Relaxed surfaces of Tl2Ni2O7 (C2)

Miller indices refer to the conventional cell with roughly a = 5.0 Å, b = 8.7 Å, c = 7.6 Å, beta = 102.7°. A slab's termination, or an adsorbate's site, needn't be the most stable one. Unless it was free, the lattice is the bulk crystal's, which may come from another functional.

A (001) slab (4 Ni, 14 O and 4 Tl atoms), relaxed in r2SCAN+U with the first 8 atoms held:
22
Lattice="4.9355 0 0 -2.4678 4.2548 0 0 0 28.2525" pbc="T T F"
Ni 2.468 1.433 11.117
Ni 0 2.862 11.117
O 1.896 0.021 12.155
O -0.957 1.658 12.154
O 1.509 2.632 12.169
Tl 2.425 4.217 13.219
O 0.259 0.859 15.034
Tl -1.907 4.217 16.849
O 4.363 0.963 7.392
Tl -2.379 4.142 8.9
O 3.06 0.017 10.105
O 0.951 1.639 10.101
O -1.52 2.657 10.071
O 3.777 0.039 18.321
O 1.35 1.479 18.326
O -1.126 2.862 18.308
Ni 2.969 1.455 19.25
Ni 0.521 2.883 19.25
Tl 0.513 0.047 20.445
O 2.58 0.035 20.381
O -0.527 1.827 20.36
O 1.948 2.51 20.383

A (22-3) slab (12 Ni, 42 O and 12 Tl atoms), relaxed in r2SCAN+U with the first 24 atoms held:
66
Lattice="4.9186 0 0 0.5533 18.2888 0 0 0 25.3725" pbc="T T F"
O 0.592 3.096 10.857
O 3.328 12.24 10.857
O 4.391 1.312 11.944
O 2.208 10.456 11.944
O 3.445 3.933 12.274
O 1.263 13.077 12.274
Tl 2.465 0.431 12.546
Tl 5.201 9.575 12.546
Ni 4.954 2.933 12.626
Ni 2.771 12.077 12.626
O 0.907 7.653 12.873
O 3.643 16.798 12.873
O 0.989 4.437 13.114
O 3.724 13.581 13.114
O 1.554 2.149 13.364
O 4.29 11.293 13.364
Ni 2.51 3.664 13.841
Ni 5.246 12.808 13.841
Tl 4.898 6.196 13.971
Tl 2.715 15.34 13.971
O 4.019 2.664 14.192
O 1.836 11.808 14.192
O 3.068 5.298 14.515
O 0.885 14.443 14.515
O 3.837 8.091 7.421
O 4.969 8.465 7.991
O 2.614 17.456 8.245
O 0.988 1.602 8.616
O 3.695 10.833 8.609
Ni 5.171 9.925 9.045
Tl 0.815 16.615 8.993
Ni 2.454 0.672 9.065
Tl 2.526 7.335 9.132
O 3.284 5.489 9.227
O 1.132 14.618 9.158
O 3.435 2.183 9.437
O 1.242 11.402 9.485
O 1.776 9.12 9.721
O 4.583 18.207 9.727
Ni 4.955 1.44 10.163
Ni 2.77 10.617 10.165
Tl 2.459 3.908 10.283
Tl 5.144 13.154 10.269
O 1.506 0.365 10.549
O 4.21 9.488 10.518
O 4.578 12.646 15.542
O 1.954 3.517 15.608
O 1.053 6.226 15.944
O 3.737 15.567 16.016
Tl 4.963 2.67 16.18
Tl 2.731 11.728 16.214
Tl 4.959 17.323 16.164
Ni 2.521 5.145 16.324
Ni 5.153 14.183 16.372
O 0.593 0.688 16.558
O 3.297 9.752 16.65
O 3.435 6.645 16.835
O 4.037 4.363 17.046
O 1.142 15.62 17.079
O 1.556 13.235 17.238
Ni 2.658 14.679 17.296
Ni 5.014 5.874 17.417
Tl 2.07 8.35 17.383
O 4.077 13.769 17.754
O 1.564 4.924 17.854
O 0.555 7.382 18.267

A (22-3) slab (12 Ni, 42 O and 12 Tl atoms), relaxed in r2SCAN+U with the first 24 atoms held:
66
Lattice="4.9186 0 0 0.5533 18.2888 0 0 0 25.3725" pbc="T T F"
O 0.592 3.096 10.857
O 3.328 12.24 10.857
O 4.391 1.312 11.944
O 2.208 10.456 11.944
O 3.445 3.933 12.274
O 1.263 13.077 12.274
Tl 2.465 0.431 12.546
Tl 5.201 9.575 12.546
Ni 4.954 2.933 12.626
Ni 2.771 12.077 12.626
O 0.907 7.653 12.873
O 3.643 16.798 12.873
O 0.989 4.437 13.114
O 3.724 13.581 13.114
O 1.554 2.149 13.364
O 4.29 11.293 13.364
Ni 2.51 3.664 13.841
Ni 5.246 12.808 13.841
Tl 4.898 6.196 13.971
Tl 2.715 15.34 13.971
O 4.019 2.664 14.192
O 1.836 11.808 14.192
O 3.068 5.298 14.515
O 0.885 14.443 14.515
O 3.794 8.099 7.459
O 4.941 8.482 7.981
O 2.616 17.458 8.242
O 0.988 1.605 8.614
O 3.687 10.845 8.61
Ni 5.158 9.933 9.041
Tl 0.817 16.62 8.99
Ni 2.455 0.674 9.061
O 1.129 14.621 9.157
O 3.348 5.518 9.329
Tl 2.583 7.349 9.267
O 3.437 2.186 9.429
O 1.236 11.408 9.488
O 1.767 9.129 9.719
O 4.583 18.21 9.724
Ni 4.955 1.441 10.161
Ni 2.763 10.621 10.166
Tl 2.464 3.899 10.293
Tl 5.14 13.164 10.274
O 1.506 0.368 10.547
O 4.195 9.468 10.507
O 4.575 12.647 15.54
O 1.952 3.518 15.607
O 1.05 6.23 15.94
O 3.735 15.573 16.015
Tl 4.96 2.678 16.186
Tl 2.729 11.728 16.222
Tl 4.955 17.326 16.172
Ni 2.515 5.148 16.324
Ni 5.15 14.183 16.371
O 0.593 0.689 16.545
O 3.287 9.748 16.637
O 3.429 6.647 16.836
O 4.029 4.363 17.05
O 1.138 15.621 17.079
O 1.551 13.235 17.24
Ni 2.654 14.679 17.292
Ni 5.007 5.876 17.421
Tl 2.061 8.347 17.381
O 4.07 13.765 17.749
O 1.558 4.924 17.853
O 0.548 7.386 18.273
